Relaxed structures from a DFT study of Hf(OEt)4 adsorbed on amorphous Si3N4 with 4.3 NH2 and 4.3 NH per nm²

They can include metastable forms and reference structures, such as a clean host or a free molecule. Learned potentials proposed many of the starting structures, and made any amorphous part.

A slab (H56N92Si62), relaxed in r2SCAN+rVV10 with the first 78 atoms held:
210
Lattice="14.8504 0 0 -0.2059 15.6823 0 0 0 26" pbc="T T F"
H 13.02 4.703 5
H 5.492 12.544 5
H 11.577 2.737 5.169
H 2.224 5.796 5.18
H 4.048 10.578 5.169
H 9.546 13.637 5.18
H 4.895 0.087 5.398
H 6.408 2.757 5.417
H 12.217 7.928 5.398
H 13.73 10.598 5.417
H 0.223 4.558 5.589
H 7.545 12.399 5.589
H 4.157 3.87 5.727
H 11.479 11.711 5.727
H 0.017 7.137 5.786
H 7.34 14.978 5.786
Si 12.192 3.86 5.898
Si 4.664 11.701 5.898
H 9.923 7.277 6.009
H 2.395 15.118 6.009
H 13.265 0.943 6.179
H 5.737 8.784 6.179
N 12.342 7.451 6.282
N 4.814 15.292 6.282
H 1.965 1.413 6.474
N 8.97 2.868 6.483
N 0.587 4.529 6.536
Si 2.178 5.07 6.478
H 9.287 9.254 6.474
N 1.441 10.709 6.483
N 7.909 12.37 6.536
Si 9.501 12.911 6.478
N 3.631 4.099 6.553
H 8.647 6.42 6.608
H 5.314 6.986 6.606
N 10.953 11.94 6.553
H 1.118 14.262 6.608
H 12.636 14.827 6.606
Si 7.124 2.7 6.714
N 10.98 4.927 6.706
Si 14.446 10.541 6.714
N 3.452 12.768 6.706
N 5.484 6.014 6.828
N 12.807 13.855 6.828
Si 10.975 6.671 6.867
Si 13.918 7.426 6.882
Si 3.447 14.512 6.867
Si 6.389 15.267 6.882
N 8.33 5.551 7.019
N 0.802 13.392 7.019
N 13.073 3.293 7.276
N 5.545 11.134 7.276
N 2.119 1.667 7.433
Si 9.514 4.366 7.401
N 9.441 9.508 7.433
Si 1.986 12.207 7.401
N 6.909 1.189 7.522
Si 13.011 1.568 7.501
N 14.232 9.03 7.522
Si 5.483 9.409 7.501
Si 4.238 5.205 7.707
Si 11.56 13.046 7.707
Si 14.318 4.451 7.774
Si 6.811 5.541 7.783
N 2.79 6.118 7.84
Si 6.79 12.292 7.774
Si 14.133 13.382 7.783
N 10.112 13.959 7.84
Si 9.845 1.893 7.914
N 6.641 3.792 7.904
Si 2.317 9.735 7.914
N 13.963 11.633 7.904
N 11.346 1.037 7.985
N 3.818 8.878 7.985
N 14.023 6.166 8.137
N 6.495 14.007 8.137
N 10.729 7.092 8.543
N 3.201 14.934 8.543
Si 3.139 1.028 8.627
N 14.389 1.168 8.559
Si 0.963 2.195 8.617
Si 10.46 8.868 8.628
N 6.86 9.01 8.559
Si 8.284 10.034 8.616
N 9.859 3.39 8.786
Si 2.906 7.547 8.838
N 2.322 11.234 8.784
Si 10.225 15.386 8.838
N 9.028 0.707 8.888
N 1.502 8.553 8.896
N 4.624 1.684 8.997
Si 5.543 3.097 9.039
N 0.445 3.791 9.001
N 11.945 9.524 8.998
Si 12.864 10.937 9.04
N 7.771 11.632 8.997
Si 7.384 1.084 9.216
Si 14.704 8.926 9.216
N 4.679 4.536 9.344
N 6.42 6.392 9.317
N 12 12.376 9.344
N 13.744 14.227 9.317
N 2.151 1.869 9.807
Si 13.802 6.342 9.825
N 9.471 9.708 9.808
Si 6.278 14.184 9.825
Si 14.515 0.033 9.896
Si 6.989 7.88 9.904
N 6.787 2.48 10.094
Si 11.023 6.255 10.096
N 14.112 10.325 10.094
Si 3.499 14.101 10.104
N 6.359 0.11 10.254
N 12.511 5.323 10.272
N 13.681 7.953 10.254
N 4.989 13.168 10.29
Si 10.185 3.413 10.447
Si 2.645 11.256 10.44
Si 5.725 5.372 10.509
N 3.528 7.373 10.457
Si 13.042 13.212 10.511
N 10.843 15.209 10.458
Si 4.932 1.017 10.613
Si 0.702 4.34 10.628
N 0.391 5.974 10.6
N 8.43 7.304 10.614
Si 12.249 8.852 10.613
Si 8.027 12.183 10.62
N 7.726 13.82 10.587
N 0.901 15.152 10.617
N 11.714 2.659 10.814
N 9.956 5.09 10.752
N 4.168 10.491 10.789
N 2.428 12.933 10.76
N 11.082 7.663 11.146
N 3.553 15.513 11.145
N 2.31 4.335 11.245
N 9.629 12.167 11.246
N 13.691 0.745 11.265
Si 11.941 0.951 11.274
Si 2.695 2.668 11.26
N 6.177 8.608 11.272
Si 4.432 8.789 11.271
Si 10.012 10.499 11.267
Si 12.731 3.972 11.397
N 7.166 4.75 11.371
Si 8.522 5.777 11.421
Si 5.199 11.779 11.371
N 14.487 12.596 11.377
Si 0.993 13.627 11.426
N 9.084 2.636 11.501
Si 7.45 3.067 11.537
Si 3.111 5.93 11.541
H 0.552 6.466 11.475
N 1.555 10.509 11.527
Si -0.088 10.913 11.542
Si 10.427 13.764 11.539
H 7.886 14.309 11.463
N 4.344 2.34 11.582
N 14.398 3.462 11.592
N 11.664 10.175 11.582
N 6.862 11.316 11.578
Si 2.148 0.12 11.839
Si 9.468 7.947 11.84
N 4.761 5.666 11.899
N 12.077 13.502 11.902
Si 14.7 1.874 12.231
H 9.503 2.093 12.247
H 1.934 9.839 12.184
N 1.628 1.706 12.315
N 8.954 9.527 12.318
Si 7.191 9.75 12.275
H 4.804 2.597 12.449
H 12.113 10.421 12.458
H 5.098 5.191 12.724
H 12.405 13.004 12.717
N 2.132 6.521 12.817
N 9.443 14.338 12.819
N 11.341 0.953 12.909
N 9.005 6.627 12.878
N 3.837 8.82 12.911
N 1.476 14.482 12.878
N 6.757 2.506 13.032
N 12.202 4.469 12.962
H 11.675 5.327 13.035
N 14.067 10.338 13.03
N 4.67 12.09 13.002
H 3.752 12.513 13.074
H 2.34 7.434 13.2
H 14.17 9.348 13.221
H 9.569 15.27 13.186
H 6.896 1.526 13.25
H 3.979 9.748 13.301
H 11.662 1.792 13.386
H 11.647 0.159 13.459
H 1.756 5.864 13.482
H 4.281 8.145 13.523
H 9.051 13.676 13.47
H 9.578 6.223 13.605
H 5.322 12.63 13.558
H 2.048 14.103 13.618
H 12.84 4.351 13.732
N 14.085 1.774 13.843
H 7.041 3.052 13.836
H 14.38 10.85 13.845
N 6.75 9.77 13.925
H 13.875 0.829 14.136
H 5.844 10.108 14.206
H 14.722 2.171 14.524
H 7.074 9.013 14.507

The free adsorbate (C8H20HfO4), relaxed in r2SCAN+rVV10:
33
C8H20HfO4
Hf 0.062 -0.042 -0.456
C -0.531 -1.628 3.055
C -1.457 -1.801 1.867
O -0.985 -1.109 0.747
H -0.911 -2.172 3.923
H 0.466 -2.005 2.819
H -0.443 -0.573 3.318
H -1.553 -2.864 1.614
H -2.461 -1.435 2.114
C 1.934 3.127 0.729
C 2.378 1.715 1.06
O 1.497 0.766 0.531
H 0.941 3.32 1.139
H 1.89 3.269 -0.352
H 2.629 3.858 1.146
H 2.433 1.581 2.147
H 3.382 1.532 0.659
C 1.662 -3.383 -1.736
C 1.376 -2.169 -2.599
O 0.781 -1.145 -1.856
H 2.346 -3.121 -0.926
H 0.738 -3.763 -1.297
H 2.118 -4.18 -2.328
H 0.71 -2.444 -3.427
H 2.306 -1.795 -3.044
C -3.288 1.973 -0.657
C -2.093 2.181 -1.568
O -1.037 1.331 -1.225
H -3.641 0.942 -0.721
H -3.016 2.178 0.38
H -4.108 2.638 -0.938
H -2.377 1.996 -2.611
H -1.747 3.22 -1.506
